Relaxed surfaces of CuMgInTe3 (C2221)

Miller indices refer to the conventional cell with roughly a = 18.9 Å, b = 6.3 Å, c = 6.3 Å. A slab's termination, or an adsorbate's site, needn't be the most stable one. Unless it was free, the lattice is the bulk crystal's, which may come from another functional.

A (011) slab (10 Cu, 10 In, 10 Mg and 30 Te atoms), relaxed in r2SCAN+rVV10:
60
Lattice="8.8699 0 0 0 18.8999 0 0 0 23.4976" pbc="T T F"
Te 4.424 2.896 6.964
Te 8.618 9.376 7.085
Te 0.125 15.885 7.095
Te 4.289 15.861 7.125
Te 0.003 3.024 7.204
Te 4.5 9.462 7.189
Mg 2.343 4.302 7.853
Mg 6.521 4.261 7.872
In 2.034 10.539 7.932
Cu 6.624 10.613 7.941
In 6.646 17.048 7.906
Cu 2.198 17.017 7.965
Cu 4.431 1.864 9.316
Cu 0.036 8.202 9.345
Te 2.428 0.138 9.444
Te 6.633 12.673 9.4
Mg 0.013 14.334 9.4
Mg 4.389 14.33 9.432
Te 2.088 6.527 9.475
Te 6.879 6.476 9.484
In 0.035 1.596 9.61
In 4.514 7.973 9.561
Te 6.452 0.208 9.745
Te 2.19 12.64 9.721
Te 4.421 3.227 11.543
Te 0.114 9.527 11.578
Mg 2.221 4.935 11.749
Mg 6.656 4.884 11.749
Cu 2.221 11.016 11.749
In 6.656 11.14 11.749
Te 8.735 15.899 11.727
In 2.221 17.446 11.749
Cu 6.656 17.483 11.749
Te 4.577 15.899 11.771
Te 4.328 9.527 11.92
Te 0.021 3.227 11.954
Te 6.861 0.208 13.752
Te 2.252 12.64 13.776
In 4.407 1.596 13.888
In 8.799 7.973 13.936
Te 2.354 6.527 14.023
Te 6.433 6.476 14.014
Te 2.015 0.138 14.053
Te 6.679 12.673 14.098
Mg 0.053 14.33 14.066
Mg 4.429 14.334 14.098
Cu 0.012 1.864 14.182
Cu 4.407 8.202 14.153
Cu 2.244 17.017 15.533
Mg 2.1 4.302 15.644
Mg 6.791 4.261 15.625
In 2.408 10.539 15.565
Cu 6.688 10.613 15.556
In 6.667 17.048 15.591
Te 4.439 3.024 16.293
Te 8.812 9.462 16.309
Te 4.694 9.376 16.412
Te 0.153 15.861 16.372
Te 4.317 15.885 16.402
Te 0.018 2.896 16.534

A (310) slab (6 Cu, 6 In, 6 Mg and 18 Te atoms), relaxed in r2SCAN+rVV10:
36
Lattice="6.2737 0 0 0 13.3328 0 0 0 25.7329" pbc="T T F"
Te 4.741 3.238 7.005
Te 4.525 7.786 7.129
Te 4.699 12.316 7.17
Mg 5.926 5.516 7.813
Cu 5.798 1.137 7.895
In 5.893 9.965 8.022
Mg 3.317 3.347 9.313
Te 1.518 1.215 9.443
Cu 3.373 7.796 9.442
Te 1.789 5.714 9.536
In 3.165 12.305 9.526
Te 1.766 9.841 9.758
Te 4.829 7.916 11.579
Cu 0.109 9.966 11.732
Mg 0.055 1.17 11.795
Te 4.643 3.375 11.813
In 0.129 5.572 11.815
Te 4.897 12.108 11.753
In 3.266 7.824 13.918
Te 1.506 10.021 13.92
Mg 3.192 12.226 13.938
Te 1.76 1.288 13.979
Cu 3.246 3.43 14.001
Te 1.692 5.48 14.154
Te 4.903 3.554 15.975
In 0.028 1.091 16.207
Te 4.926 7.682 16.197
Cu 0.236 5.599 16.291
Te 4.655 12.181 16.29
Mg 0.18 10.049 16.42
In 2.756 3.431 17.711
Cu 2.661 12.259 17.838
Mg 2.789 7.88 17.92
Te 1.562 1.08 18.563
Te 1.388 5.61 18.604
Te 1.604 10.158 18.728

A (301) slab (10 Cu, 10 In, 10 Mg and 30 Te atoms), relaxed in r2SCAN+rVV10:
60
Lattice="6.2702 0 0 0 26.6729 0 0 0 23.5041" pbc="T T F"
Te 1.671 12.274 6.923
Te 1.408 7.728 7.145
Te 1.658 16.662 7.052
Te 1.459 20.937 7.09
Te 1.521 25.554 7.129
Te 1.436 3.333 7.232
Mg 2.861 10.027 7.707
Cu 2.649 14.459 7.76
Cu 2.662 18.823 7.847
Mg 2.756 23.152 7.9
In 2.809 1.096 8.087
In 2.805 5.605 8.058
Mg 0.229 12.269 9.214
Te 4.727 14.383 9.242
In 0.114 16.684 9.295
Te 5.031 9.822 9.4
Cu 0.224 3.381 9.533
Cu 0.295 7.706 9.494
Te 4.526 18.814 9.543
In 0.099 20.914 9.515
Te 5.071 5.554 9.632
Mg 0.069 25.487 9.552
Te 4.749 23.269 9.714
Te 4.964 1.264 9.754
Mg 3.226 14.447 11.503
In 3.341 9.981 11.61
Te 1.579 3.321 11.749
Te 1.692 16.733 11.729
Cu 3.174 18.875 11.725
Te 1.581 7.747 11.752
Te 1.579 12.173 11.755
Te 1.831 21.084 11.752
Cu 3.174 23.293 11.779
Te 1.692 25.434 11.775
In 3.341 5.513 11.894
Mg 3.226 1.048 12.001
Te 4.964 14.23 13.75
Te 4.749 18.898 13.79
Te 5.071 9.94 13.872
Cu 0.295 7.788 14.01
Cu 0.224 12.113 13.971
Mg 0.069 16.68 13.952
In 0.099 21.254 13.989
Te 4.526 23.353 13.961
Te 5.031 5.673 14.104
In 0.114 25.483 14.209
Te 4.727 1.111 14.262
Mg 0.229 3.225 14.29
In 2.805 9.889 15.447
In 2.809 14.398 15.417
Mg 2.756 19.015 15.604
Cu 2.649 1.036 15.744
Cu 2.662 23.344 15.657
Mg 2.861 5.467 15.797
Te 1.436 12.162 16.272
Te 1.408 7.767 16.359
Te 1.521 16.613 16.375
Te 1.459 21.231 16.414
Te 1.658 25.505 16.452
Te 1.671 3.221 16.581

A (201) slab (4 Cu, 4 In, 4 Mg and 12 Te atoms), relaxed in r2SCAN+rVV10 with the first 10 atoms held:
24
Lattice="6.2702 0 0 -3.1351 11.3429 0 0 0 24.4343" pbc="T T F"
Te 1.368 2.602 10.255
In 3.135 4.749 10.713
Te 1.47 6.948 11.263
Mg 3.135 9.15 11.556
Te 4.8 0.109 12.038
Cu 0 2.212 12.397
Te 4.902 4.337 12.868
Cu 0 6.463 13.34
Te -1.47 8.566 13.699
Mg 0 10.868 14.181
Te 4.567 1.016 7.323
Cu 3.045 10.829 8.222
Te 4.456 5.043 8.263
Cu -0.53 2.86 8.61
Mg -0.372 7.045 9.265
Te -1.481 9.569 9.337
In 3.27 0.577 9.715
Te 1.559 1.775 14.413
In 3.191 4.011 15.129
In 2.62 8.268 15.368
Te 1.188 5.973 15.607
Mg 5.834 1.536 16.252
Te 1.416 10.428 16.561
Te 4.656 3.638 17.386

A (712) slab (12 Cu, 12 In, 12 Mg and 36 Te atoms), relaxed in r2SCAN+rVV10 with the first 26 atoms held:
72
Lattice="14.0222 0 0 5.6045 13.6276 0 0 0 25.867" pbc="T T F"
Cu 8.415 12.132 10.915
Te 2.241 5.386 11.061
Te 14.904 9.633 11.225
Mg 1.407 2.748 11.279
Te 7.757 0.186 11.452
In 14.025 6.988 11.64
In 12.622 11.138 11.906
Te 6.18 4.45 11.962
Mg 5.614 1.751 12.267
Te 4.732 8.494 12.321
Cu 4.21 5.995 12.631
Te 17.49 12.604 12.617
Cu 16.829 10.11 12.861
Te 10.656 3.365 13.006
Mg 9.821 0.727 13.225
Te 9.296 7.612 13.17
Te 7.754 11.792 13.398
In 8.418 4.967 13.585
Te 14.594 2.428 13.907
In 7.014 9.117 13.852
Mg 5.611 13.357 14.212
Te 13.147 6.472 14.267
Cu 12.625 3.974 14.576
Te 11.882 10.582 14.562
Cu 11.222 8.089 14.806
Te 5.048 1.344 14.951
Te 6.493 0.362 6.839
Te 13.254 9.332 7.115
Te 5.091 4.449 7.509
Te 17.477 8.746 7.94
Te 15.948 12.537 8.24
In 12.694 11.722 8.314
In 4.933 1.892 8.457
Te 9.089 2.938 8.586
Mg 11.05 8.486 8.616
Mg 3.346 6.18 8.709
Cu 15.282 10.077 8.695
Te 8.003 7.556 8.831
Cu 8.339 0.458 8.863
Te 6.517 11.714 9.22
Mg 7.29 4.851 9.315
Te 13.43 2.13 9.47
In 5.677 9.102 9.637
In 18.171 13.119 9.898
Te 11.879 6.233 9.993
Te 10.53 10.841 10.089
Mg 11.158 3.49 10.227
Te 3.51 1.011 10.65
Cu 9.648 7.272 10.703
Te 3.615 5.534 15.088
Te 16.161 9.614 15.348
Mg 9.775 12.34 15.313
In 2.765 2.885 15.629
Mg 14.209 11.484 15.618
Cu 7.304 1.999 15.824
Te 9.24 0.435 15.954
In 15.343 6.95 15.993
Cu 5.806 6.119 16.112
Te 7.674 4.456 16.295
Mg 4.433 10.438 16.522
Te 6.381 8.521 16.588
Te 19.005 13.012 16.918
In 10.297 5.323 16.996
Te 12.205 3.353 17.051
Te 10.996 7.901 17.441
Mg 8.801 9.525 17.45
Cu 1.704 0.045 17.68
Cu 14.312 4.325 18.016
Te 9.26 12.098 17.985
Te 1.995 2.466 18.243
In 11.081 0.768 18.472
Te 14.653 6.672 18.602

A (111) slab (6 Cu, 6 In, 6 Mg and 18 Te atoms), relaxed in r2SCAN+rVV10 with the first 12 atoms held:
36
Lattice="8.8699 0 0 2.2162 9.7066 0 0 0 26.3884" pbc="T T F"
Te 4.432 1.495 11.488
Te 8.88 1.429 11.768
Mg 2.221 3.09 12.01
Mg 6.656 3.07 12.005
Te 9.014 7.712 12.95
Te 4.298 7.648 13.224
Cu 2.221 9.15 13.432
In 6.656 9.175 13.437
Te 6.514 4.193 14.54
Te 2.366 4.19 14.552
Cu 4.44 5.704 14.901
In 8.875 5.679 14.895
Te 4.393 2.266 7.09
Te 8.838 2.384 7.166
Mg 2.265 3.49 8.124
Mg 6.529 3.47 8.123
Te 4.579 8.702 8.602
Te 8.654 8.582 8.758
Cu 4.447 0.532 9.011
In 8.769 0.325 9.092
Te 2.054 5.246 10.25
Te 6.792 5.211 10.251
In 4.44 6.737 10.527
Cu 8.851 6.819 10.526
Te 8.889 0.514 15.761
Te 4.458 0.541 16.067
Mg 2.171 2.125 16.425
Mg 6.739 2.125 16.396
Cu 6.775 7.985 17.114
Te 4.612 6.751 17.269
Te 8.779 6.61 17.605
In 2.229 8.267 17.785
In 4.503 4.284 18.531
Cu 8.924 4.275 18.519
Te 6.844 2.949 19.051
Te 2.144 2.991 19.078

A (111) slab (6 Cu, 6 In, 6 Mg and 18 Te atoms), relaxed in r2SCAN+rVV10 with the first 12 atoms held:
36
Lattice="8.8699 0 0 2.2162 9.7066 0 0 0 26.3884" pbc="T T F"
Te 4.432 1.495 11.488
Te 8.88 1.429 11.768
Mg 2.221 3.09 12.01
Mg 6.656 3.07 12.005
Te 9.014 7.712 12.95
Te 4.298 7.648 13.224
Cu 2.221 9.15 13.432
In 6.656 9.175 13.437
Te 6.514 4.193 14.54
Te 2.366 4.19 14.552
Cu 4.44 5.704 14.901
In 8.875 5.679 14.895
Te 4.405 2.25 7.095
Te 8.846 2.375 7.169
Mg 2.275 3.471 8.13
Mg 6.539 3.459 8.126
Te 4.58 8.697 8.597
Te 8.659 8.586 8.771
Cu 4.452 0.523 9.027
In 8.782 0.315 9.096
Te 2.055 5.243 10.242
Te 6.79 5.211 10.248
In 4.438 6.739 10.528
Cu 8.848 6.811 10.534
Te 8.888 0.507 15.761
Te 4.459 0.53 16.068
Mg 2.171 2.117 16.418
Mg 6.741 2.119 16.394
Cu 6.754 7.965 17.12
Te 4.574 6.76 17.262
Te 8.784 6.613 17.594
In 2.213 8.313 17.852
In 4.499 4.29 18.521
Cu 8.918 4.277 18.508
Te 6.84 2.952 19.044
Te 2.139 2.991 19.065

A (100) slab (8 Cu, 8 In, 8 Mg and 24 Te atoms), relaxed in r2SCAN+rVV10:
48
Lattice="6.2737 0 0 0 12.5405 0 0 0 33.2399" pbc="T T F"
Te 0.983 8.363 7.233
Te 5.291 10.448 7.233
In 3.137 3.135 7.994
In 3.137 9.405 8.847
Cu 0.415 6.881 9.138
Cu 5.858 11.929 9.138
Te 4.766 1.484 10.03
Te 1.508 4.786 10.03
Te 4.674 7.674 10.429
Te 1.599 11.137 10.429
Mg 0 3.135 11.704
Mg 0 9.405 11.949
Mg 3.297 0.168 11.959
Mg 2.977 6.102 11.959
Te 1.639 1.738 13.518
Te 4.635 4.532 13.518
Te 1.665 7.917 13.589
Te 4.609 10.894 13.589
In 0.022 0.028 15.077
Cu 3.137 3.135 15.102
In 6.251 6.242 15.077
Cu 3.137 9.405 15.127
Te 4.705 1.771 16.62
Te 1.568 4.499 16.62
Te 4.705 8.016 16.62
Te 1.568 10.794 16.62
Cu 0 3.135 18.138
Cu 0 9.405 18.113
In 3.114 0.028 18.163
In 3.159 6.242 18.163
Te 1.498 1.738 19.722
Te 4.775 4.532 19.722
Te 1.472 7.917 19.651
Te 4.802 10.894 19.651
Mg 6.113 0.168 21.28
Mg 0.16 6.102 21.28
Mg 3.137 9.405 21.291
Mg 3.137 3.135 21.536
Te 4.736 7.674 22.811
Te 1.538 11.137 22.811
Te 4.645 1.484 23.21
Te 1.629 4.786 23.21
Cu 2.721 6.881 24.101
Cu 3.552 11.929 24.101
In 0 9.405 24.393
In 0 3.135 25.246
Te 2.154 8.363 26.006
Te 4.12 10.448 26.006

A (201) slab (8 Cu, 8 In, 8 Mg and 24 Te atoms), relaxed in r2SCAN+rVV10 with the first 18 atoms held:
48
Lattice="11.7682 0 0 3.3409 12.0873 0 0 0 24.7935" pbc="T T F"
Te 7.976 2.775 10.791
Te 9.646 8.819 10.791
Mg 9.654 0.584 11.085
Mg 11.325 6.628 11.085
Te 0.497 1.388 11.566
Te 2.168 7.432 11.566
Cu 3.803 5.454 11.925
Cu 5.473 11.498 11.925
Te 4.545 0.163 12.397
Te 6.216 6.207 12.397
Cu 7.9 4.322 12.868
Cu 9.57 10.366 12.868
Te 10.318 5.179 13.228
Te 11.989 11.223 13.228
Mg 12.146 3.148 13.709
Mg 13.816 9.192 13.709
Te 2.943 4.166 14.002
Te 4.614 10.21 14.002
Te 2.839 7.258 6.929
Te 5.464 0.396 7.754
Te 7.106 6.417 7.796
Cu 4.637 5.998 8.056
Te 11.389 5.213 8.644
Cu 6.952 11.183 8.597
Te 13.097 11.241 8.704
Mg 8.729 4.572 8.918
Mg 10.466 10.625 8.89
In 2.725 8.814 9.093
Te 3.96 4.144 9.69
In 1.3 3.424 9.862
Te 5.303 9.977 9.896
In 5.379 1.747 10.222
In 7.043 7.806 10.197
In 4.652 1.948 14.603
In 6.325 8.011 14.561
Te 7.252 2.939 14.903
In 10.703 7.352 14.915
Te 8.778 9.322 15.11
In 8.866 0.604 15.691
Mg 1.496 0.082 15.901
Mg 3.225 6.107 15.873
Te 11.317 1.965 16.071
Cu 6.456 4.823 16.202
Te 13.045 8.017 16.169
Cu 9.146 11.259 16.744
Te 3.883 0.773 16.989
Te 5.557 6.904 17.043
Te 11.334 11.422 17.871

A (401) slab (12 Cu, 12 In, 12 Mg and 36 Te atoms), relaxed in r2SCAN+rVV10 with the first 26 atoms held:
72
Lattice="12.5405 0 0 -3.1351 15.708 0 0 0 25.6629" pbc="T T F"
Te 4.902 6.264 10.944
Te 11.172 6.264 10.944
Cu 0 4.103 11.207
Cu 6.27 4.103 11.207
Te 4.8 2.001 11.568
Te 11.07 2.001 11.568
Mg 3.135 15.377 11.88
Mg 9.405 15.377 11.88
Te 1.47 13.203 12.336
Te 7.741 13.203 12.336
In 3.135 10.946 12.549
In 9.405 10.946 12.549
Te 1.368 8.77 12.831
Te 7.639 8.77 12.831
In 3.135 6.594 13.114
In 9.405 6.594 13.114
Te 1.47 4.337 13.327
Te 7.741 4.337 13.327
Mg 3.135 2.163 13.783
Mg 9.405 2.163 13.783
Te -1.47 15.539 14.095
Te 4.8 15.539 14.095
Cu 0 13.437 14.456
Cu 6.27 13.437 14.456
Te -1.368 11.276 14.719
Te 4.902 11.276 14.719
Te 4.991 1.448 7.072
Te 7.688 12.492 7.463
Te 1.511 12.655 7.556
Cu 2.477 14.93 8.013
Te 7.499 8.102 8.276
Te 1.248 8.18 8.292
Cu 9.364 13.912 8.465
Mg 8.957 10.391 8.586
Mg 2.697 10.499 8.616
Te 7.393 3.721 8.816
Te 1.276 3.735 8.969
In 3.318 1.767 9.137
In 2.628 6.086 9.331
In 8.853 6.018 9.405
Te 4.561 14.923 9.516
Te -1.5 15.172 9.699
In 8.881 1.676 9.895
Mg 6.418 12.834 9.876
Mg 0.091 12.901 9.858
Te -1.452 10.545 10.326
Te 4.836 10.523 10.343
Cu 0.074 8.43 10.593
Cu 6.364 8.41 10.586
Cu 0.082 9.114 15.075
Cu 6.356 9.126 15.071
Te 4.835 7.012 15.32
Te 11.09 6.999 15.335
In 5.71 0.139 15.745
Mg 0.112 4.655 15.799
Mg 6.389 4.683 15.788
Te 11.063 2.379 15.939
Te 4.537 2.598 16.174
In 2.582 11.463 16.271
In 8.902 11.499 16.327
In 0.207 0.072 16.523
Te 7.545 13.837 16.688
Te 1.134 13.777 16.845
Mg 2.691 7.045 17.052
Mg 8.963 7.131 17.07
Cu 9.368 3.629 17.159
Te 1.243 9.359 17.381
Te 7.505 9.426 17.378
Cu 2.459 2.597 17.684
Te 1.515 4.885 18.117
Te 7.687 5.03 18.183
Te 1.831 0.376 18.627

A (111) slab (6 Cu, 6 In, 6 Mg and 18 Te atoms), relaxed in r2SCAN+rVV10 with the first 12 atoms held:
36
Lattice="8.8699 0 0 2.2162 9.7066 0 0 0 26.3531" pbc="T T F"
Te 9.014 7.712 11.488
Te 4.298 7.648 11.762
Cu 2.221 9.15 11.97
In 6.656 9.175 11.976
Te 2.366 4.19 13.09
Te 6.514 4.193 13.078
Cu 4.44 5.704 13.439
In 8.875 5.679 13.433
Te 8.87 0.482 14.343
Te 4.447 0.416 14.624
Mg 2.224 2.057 14.861
Mg 6.659 2.077 14.865
Te 8.63 8.589 7.239
Te 4.541 8.687 7.253
In 10.959 9.551 8.225
Cu 6.626 9.648 8.288
Te 6.863 5.173 8.55
Te 2.066 5.232 8.564
Cu 8.883 6.757 9.045
In 4.493 6.508 9.078
Te 4.43 1.606 10.17
Te 8.877 1.519 10.441
Mg 6.682 3.23 10.437
Mg 2.191 3.256 10.426
Te 4.648 6.778 15.741
Te 8.668 6.676 16.061
In 2.217 8.104 16.239
Cu 6.607 8.329 16.516
Cu 8.887 4.399 17.061
Te 2.106 3.094 17.503
Te 6.788 3.085 17.518
In 4.448 4.725 17.66
Mg 2.351 0.494 18.429
Mg 6.571 0.498 18.48
Te 2.249 8.847 18.945
Te 6.668 8.706 19.07
